Relaxed structures from a DFT study of one Fe atom on free-standing monolayer 1H-WSe2 with a vacancy of one W and all its six Se neighbours

They can include metastable forms and reference structures, such as a clean host or a free molecule. Learned potentials proposed many of the starting structures, and made any amorphous part.

A slab (FeSe48W26), relaxed in r2SCAN+rVV10:
75
Lattice="14.8463 8.5715 0 -14.8463 8.5715 0 0 0 17" pbc="T T F"
Se -1.572 4.692 6.83
Se 1.589 4.748 6.792
Se -9.94 7.573 6.793
Se 9.96 7.597 6.819
Se -3.285 13.398 6.819
Se 3.275 13.437 6.833
Se -2.912 1.685 6.916
Se 2.941 1.698 6.904
Se -8.199 4.734 6.856
Se -4.858 4.676 6.868
Se 4.867 4.673 6.869
Se 8.209 4.739 6.86
Se -6.588 7.594 6.853
Se -3.268 7.616 6.857
Se 3.283 7.641 6.853
Se 6.597 7.601 6.859
Se 0.001 7.676 6.856
Se -8.366 10.45 6.869
Se -4.965 10.484 6.859
Se 4.962 10.505 6.857
Se 8.368 10.451 6.876
Se -1.612 10.592 6.874
Se 1.62 10.598 6.868
Se 0.004 13.776 6.915
W 4.753 2.745 8.51
W -4.756 2.757 8.517
W -1.285 2.89 8.521
W 1.345 2.955 8.505
W -9.881 5.714 8.51
W -6.537 5.676 8.512
W -3.234 5.674 8.512
W 0.007 5.73 8.51
W 3.247 5.7 8.504
W 6.543 5.678 8.514
W 9.899 5.714 8.513
W -11.616 8.263 8.505
W 11.633 8.261 8.516
W -8.287 8.533 8.504
W 8.295 8.536 8.514
W -4.938 8.565 8.512
W -1.641 8.637 8.514
W 1.647 8.643 8.511
W 4.949 8.585 8.512
W -6.658 11.399 8.514
W 6.659 11.403 8.514
W -3.306 11.486 8.514
W 3.297 11.505 8.512
W 0.007 11.644 8.517
W -1.875 14.517 8.516
W 1.854 14.588 8.521
Fe 0.823 0.473 8.864
Se 11.935 10.242 10.119
Se -0.009 13.783 10.119
Se 2.854 1.649 10.163
Se -8.2 4.737 10.168
Se -4.859 4.679 10.16
Se -1.571 4.699 10.194
Se 1.601 4.743 10.204
Se 4.858 4.676 10.153
Se 8.208 4.739 10.167
Se -9.939 7.588 10.204
Se -6.593 7.597 10.165
Se -3.269 7.617 10.168
Se 3.283 7.636 10.165
Se 6.595 7.601 10.168
Se 9.958 7.593 10.208
Se 0.003 7.673 10.167
Se -8.368 10.44 10.153
Se -4.966 10.483 10.168
Se 4.961 10.504 10.169
Se 8.366 10.45 10.157
Se -1.614 10.591 10.157
Se 1.622 10.595 10.16
Se -3.29 13.399 10.208
Se 3.281 13.435 10.191

A slab (FeSe48W26), relaxed in r2SCAN+rVV10:
75
Lattice="14.8463 8.5715 0 -14.8463 8.5715 0 0 0 17" pbc="T T F"
Se -3.04 1.777 6.849
Se 3.029 1.776 6.848
Se -4.91 4.738 6.848
Se 4.9 4.737 6.848
Se -8.265 4.804 6.846
Se 8.256 4.804 6.845
Se -6.623 7.647 6.846
Se -3.285 7.625 6.846
Se -0.005 7.627 6.846
Se 3.276 7.625 6.847
Se 6.614 7.646 6.847
Se -10.047 7.685 6.847
Se 10.037 7.684 6.846
Se -4.945 10.528 6.847
Se 4.937 10.528 6.848
Se -3.223 13.474 6.846
Se 3.214 13.472 6.846
Se -1.598 4.633 6.856
Se 1.59 4.634 6.855
Se -8.321 10.501 6.851
Se 8.312 10.502 6.851
Se -1.621 10.573 6.856
Se 1.613 10.572 6.856
Se -0.006 13.716 6.871
Fe -0.01 0.237 8.5
W -1.383 2.708 8.5
W 1.374 2.71 8.5
W -4.834 2.823 8.5
W 4.824 2.823 8.5
W -6.588 5.727 8.5
W -3.265 5.685 8.5
W -0.004 5.679 8.5
W 3.257 5.685 8.5
W 6.578 5.725 8.5
W -9.948 5.785 8.5
W 9.938 5.785 8.5
W -11.806 8.436 8.5
W 11.792 8.434 8.5
W -8.311 8.597 8.5
W -4.949 8.601 8.5
W -1.642 8.616 8.5
W 1.633 8.616 8.5
W 4.94 8.601 8.5
W 8.302 8.597 8.5
W -6.627 11.461 8.5
W -3.276 11.516 8.5
W 3.267 11.515 8.5
W 6.617 11.461 8.5
W -0.004 11.623 8.5
W -1.722 14.625 8.5
W 1.711 14.621 8.5
Se -1.598 4.633 10.145
Se 1.59 4.634 10.145
Se -8.321 10.501 10.149
Se 8.312 10.502 10.149
Se -1.621 10.573 10.144
Se 1.613 10.572 10.144
Se -0.006 13.716 10.129
Se -3.04 1.777 10.152
Se 3.029 1.776 10.153
Se -4.91 4.738 10.152
Se 4.9 4.737 10.153
Se -8.265 4.804 10.154
Se 8.256 4.804 10.155
Se -6.623 7.647 10.154
Se -3.285 7.625 10.154
Se -0.005 7.627 10.154
Se 3.276 7.625 10.153
Se 6.614 7.646 10.153
Se -10.047 7.685 10.153
Se 10.037 7.684 10.154
Se -4.945 10.528 10.152
Se 4.937 10.528 10.153
Se -3.223 13.473 10.154
Se 3.214 13.472 10.154

A slab (FeSe48W26), relaxed in r2SCAN+rVV10:
75
Lattice="14.8463 8.5715 0 -14.8463 8.5715 0 0 0 17" pbc="T T F"
Se -1.601 4.734 6.819
Se 1.598 4.735 6.819
Se -9.998 7.603 6.831
Se 9.998 7.605 6.833
Se -3.319 13.41 6.793
Se 3.317 13.409 6.792
Se -2.92 1.697 6.914
Se 2.915 1.696 6.916
Se -8.2 4.749 6.856
Se -4.868 4.688 6.874
Se 4.866 4.687 6.876
Se 8.198 4.75 6.857
Se -6.617 7.61 6.858
Se -3.285 7.646 6.859
Se 3.283 7.645 6.859
Se 6.616 7.61 6.858
Se -0.001 7.681 6.86
Se -8.369 10.457 6.868
Se -4.977 10.496 6.853
Se 4.975 10.496 6.853
Se 8.367 10.458 6.868
Se -1.615 10.608 6.869
Se 1.613 10.608 6.869
Se -0.001 13.764 6.904
W -4.767 2.76 8.517
W 4.765 2.757 8.517
W -1.338 2.952 8.516
W 1.337 2.953 8.516
W -9.889 5.717 8.51
W -6.547 5.691 8.514
W -3.247 5.708 8.514
W -0.002 5.729 8.513
W 3.244 5.708 8.515
W 6.545 5.692 8.515
W 9.888 5.717 8.511
W -11.702 8.256 8.522
W 11.706 8.26 8.521
W -8.316 8.552 8.513
W -4.961 8.582 8.512
W 4.96 8.581 8.513
W 8.313 8.552 8.513
W -1.647 8.654 8.514
W 1.645 8.654 8.514
W -6.663 11.411 8.512
W 6.661 11.411 8.512
W -3.314 11.498 8.504
W 3.312 11.498 8.504
W -0.001 11.671 8.51
W -1.884 14.517 8.505
W 1.886 14.518 8.505
Fe 0.001 16.214 8.862
Se -2.908 1.705 10.119
Se 2.902 1.702 10.12
Se -8.203 4.749 10.168
Se -4.869 4.691 10.158
Se -1.599 4.737 10.208
Se 1.595 4.739 10.208
Se 4.866 4.689 10.157
Se 8.202 4.749 10.168
Se -9.993 7.599 10.194
Se -6.616 7.611 10.168
Se -3.286 7.647 10.168
Se 3.284 7.647 10.168
Se 6.615 7.611 10.169
Se 9.994 7.601 10.192
Se -0.001 7.681 10.167
Se -8.366 10.457 10.161
Se -4.972 10.499 10.165
Se 4.97 10.499 10.165
Se 8.363 10.458 10.16
Se -1.622 10.615 10.153
Se 1.619 10.615 10.153
Se -3.306 13.402 10.204
Se 3.306 13.402 10.204
Se 0 13.864 10.163

A slab (FeSe48W26), relaxed in r2SCAN+rVV10:
75
Lattice="14.8463 8.5715 0 -14.8463 8.5715 0 0 0 17" pbc="T T F"
Se 2.864 1.652 6.837
Se -8.199 4.738 6.833
Se -4.859 4.679 6.842
Se -1.571 4.695 6.81
Se 1.602 4.743 6.797
Se 4.857 4.677 6.848
Se 8.206 4.74 6.833
Se -9.937 7.587 6.796
Se -6.592 7.597 6.836
Se -3.269 7.617 6.832
Se 3.282 7.637 6.836
Se 6.594 7.603 6.833
Se 9.957 7.595 6.793
Se 0.002 7.674 6.833
Se -8.368 10.441 6.847
Se -4.967 10.483 6.833
Se 4.961 10.505 6.833
Se 8.365 10.451 6.844
Se -1.614 10.593 6.845
Se 1.622 10.597 6.84
Se -3.295 13.398 6.792
Se 3.285 13.434 6.806
Se 11.93 10.244 6.883
Se -0.011 13.79 6.881
Fe 0.823 0.481 8.122
W 4.753 2.745 8.491
W -4.759 2.756 8.485
W -1.286 2.881 8.48
W 1.35 2.952 8.495
W -9.88 5.714 8.491
W -6.537 5.677 8.49
W -3.234 5.676 8.489
W 0.007 5.729 8.49
W 3.246 5.702 8.497
W 6.542 5.679 8.487
W 9.896 5.716 8.488
W -11.616 8.259 8.494
W 11.634 8.261 8.485
W -8.286 8.534 8.496
W 8.293 8.538 8.487
W -4.937 8.565 8.489
W -1.642 8.637 8.486
W 1.646 8.645 8.489
W 4.948 8.586 8.489
W -6.658 11.4 8.487
W 6.659 11.404 8.487
W -3.308 11.487 8.486
W 3.296 11.507 8.489
W 0.009 11.648 8.484
W -1.878 14.514 8.484
W 1.863 14.585 8.479
Se -2.914 1.687 10.086
Se 2.94 1.697 10.097
Se -8.198 4.735 10.146
Se -4.858 4.676 10.133
Se 4.866 4.674 10.132
Se 8.206 4.74 10.141
Se -6.587 7.595 10.148
Se -3.268 7.617 10.144
Se 3.282 7.643 10.148
Se 6.596 7.602 10.142
Se 0 7.676 10.144
Se -8.366 10.45 10.132
Se -4.966 10.485 10.142
Se 4.961 10.506 10.143
Se 8.367 10.452 10.127
Se -1.611 10.595 10.124
Se 1.619 10.6 10.133
Se 0.001 13.783 10.084
Se -1.572 4.689 10.168
Se 1.588 4.747 10.207
Se -9.941 7.575 10.207
Se 9.96 7.599 10.182
Se -3.29 13.398 10.182
Se 3.278 13.437 10.171

A slab (FeSe48W26), relaxed in r2SCAN+rVV10:
75
Lattice="14.8463 8.5715 0 -14.8463 8.5715 0 0 0 17" pbc="T T F"
Se -1.586 4.632 6.846
Se 1.618 4.613 6.847
Se -8.258 4.767 6.846
Se -6.619 7.609 6.847
Se -3.274 7.596 6.848
Se 0.014 7.596 6.846
Se 3.297 7.597 6.846
Se 6.631 7.609 6.847
Se 10.043 7.628 6.846
Se -11.808 10.32 6.847
Se -8.308 10.46 6.847
Se -4.932 10.489 6.847
Se 1.634 10.535 6.848
Se 4.947 10.499 6.846
Se -6.572 13.332 6.846
Se -3.187 13.435 6.846
Se 0.005 13.635 6.849
Se -2.985 1.722 6.871
Se -4.898 4.695 6.856
Se 4.92 4.699 6.851
Se -10.053 7.645 6.855
Se -1.609 10.532 6.851
Se 8.332 10.466 6.856
Se 3.199 13.456 6.855
W 1.389 2.714 8.5
W -4.796 2.77 8.5
W -1.342 2.756 8.5
W 0.022 5.649 8.5
W -9.944 5.741 8.5
W -6.582 5.69 8.5
W -3.255 5.656 8.5
W 3.275 5.66 8.5
W 6.599 5.687 8.5
W -11.827 8.42 8.5
W 11.791 8.353 8.5
W -8.308 8.562 8.5
W -4.942 8.563 8.5
W -1.626 8.584 8.5
W 1.652 8.588 8.5
W 4.96 8.569 8.5
W 8.321 8.561 8.5
W -10.003 11.351 8.5
W -6.613 11.419 8.5
W 6.627 11.426 8.5
W -3.264 11.476 8.5
W 3.277 11.485 8.5
W 0.014 11.558 8.5
W -4.882 14.298 8.5
W -1.66 14.58 8.5
W 1.64 14.605 8.5
Fe 0.186 17.03 8.5
Se -2.985 1.722 10.129
Se -4.898 4.695 10.144
Se 4.92 4.699 10.149
Se -10.053 7.645 10.145
Se -1.609 10.532 10.149
Se 8.332 10.466 10.143
Se 3.199 13.456 10.144
Se -1.586 4.632 10.154
Se 1.618 4.612 10.153
Se -8.258 4.767 10.154
Se -6.619 7.609 10.153
Se -3.274 7.596 10.152
Se 0.014 7.596 10.154
Se 3.297 7.597 10.154
Se 6.631 7.609 10.152
Se 10.043 7.628 10.154
Se -11.808 10.32 10.153
Se -8.308 10.46 10.152
Se -4.932 10.489 10.153
Se 1.634 10.535 10.152
Se 4.947 10.499 10.153
Se -6.572 13.332 10.155
Se -3.187 13.435 10.154
Se 0.005 13.635 10.151
